Relaxed surfaces of IrRe5Al7 (I4mm)

Miller indices refer to the conventional cell with roughly a = 3.1 Å, c = 38.0 Å. A slab's termination, or an adsorbate's site, needn't be the most stable one. Unless it was free, the lattice is the bulk crystal's, which may come from another functional.

A (001) slab (7 Al, 1 Ir and 5 Re atoms), relaxed in PBEsol with the first 7 atoms held:
13
Lattice="3.0901 0 0 0 3.0901 0 0 0 32.0372" pbc="T T F"
Al 1.545 1.545 11.659
Al 0 0 13.183
Re 1.545 1.545 14.582
Re 0 0 16.154
Al 1.545 1.545 17.621
Al 0 0 19.131
Re 1.545 1.545 20.451
Al 0 0 7.296
Re 1.545 1.545 8.659
Re 0 0 10.236
Al 0 0 21.889
Ir 1.545 1.545 23.512
Al 0 0 24.746

A (001) slab (7 Al, 1 Ir and 5 Re atoms), relaxed in PBEsol with the first 7 atoms held:
13
Lattice="3.0901 0 0 0 3.0901 0 0 0 32.0754" pbc="T T F"
Ir 1.545 1.545 11.638
Al 0 0 12.906
Al 1.545 1.545 14.455
Re 0 0 15.853
Re 1.545 1.545 17.435
Al 0 0 18.853
Al 1.545 1.545 20.377
Al 0 0 7.318
Re 1.545 1.545 8.6
Al 0 0 10.042
Re 0 0 21.786
Re 1.545 1.545 23.365
Al 0 0 24.727

A (110) slab (35 Al, 5 Ir and 25 Re atoms), relaxed in PBEsol:
65
Lattice="4.37 0 0 -2.185 19.0662 0 0 0 23.26" pbc="T T F"
Al 0 2.908 6.958
Al 2.185 7.159 7.008
Al 0 8.787 7.009
Al 2.185 13.077 7.006
Al 0 14.646 6.96
Al 0 17.632 7.019
Al 2.185 1.293 7.092
Re 2.185 4.361 7.407
Re 0 5.662 7.401
Re 2.185 10.295 7.403
Re 0 11.573 7.401
Re 2.185 16.136 7.414
Ir 2.185 18.959 7.386
Re 0 15.996 9.221
Al 0 1.334 9.355
Al 2.185 2.788 9.412
Al 0 7.266 9.394
Al 2.185 8.695 9.398
Al 0 13.224 9.385
Ir 2.185 0.086 9.457
Re 0 4.232 9.498
Re 2.185 5.807 9.501
Re 0 10.156 9.503
Re 2.185 11.723 9.504
Al 2.185 14.653 9.478
Al 2.185 17.572 9.56
Ir 0 0.054 11.63
Al 2.185 1.3 11.63
Al 0 2.776 11.63
Re 2.185 4.217 11.63
Re 0 5.801 11.63
Al 2.185 7.257 11.63
Al 0 8.712 11.63
Re 2.185 10.156 11.63
Re 0 11.736 11.63
Al 2.185 13.223 11.63
Al 0 14.754 11.63
Re 2.185 16.029 11.63
Al 0 17.477 11.63
Al 2.185 17.572 13.7
Ir 2.185 0.086 13.803
Al 2.185 2.788 13.848
Re 0 4.232 13.762
Re 2.185 5.807 13.759
Re 0 10.156 13.757
Re 2.185 11.723 13.756
Al 2.185 14.653 13.782
Al 0 1.334 13.905
Al 0 7.266 13.865
Al 2.185 8.695 13.862
Al 0 13.224 13.875
Re 0 15.996 14.039
Re 2.185 16.136 15.846
Re 2.185 4.361 15.853
Re 0 5.662 15.859
Re 2.185 10.295 15.857
Re 0 11.573 15.859
Ir 2.185 18.959 15.874
Al 2.185 1.293 16.168
Al 0 17.632 16.241
Al 0 2.908 16.302
Al 2.185 7.159 16.252
Al 0 8.787 16.251
Al 2.185 13.077 16.254
Al 0 14.646 16.3
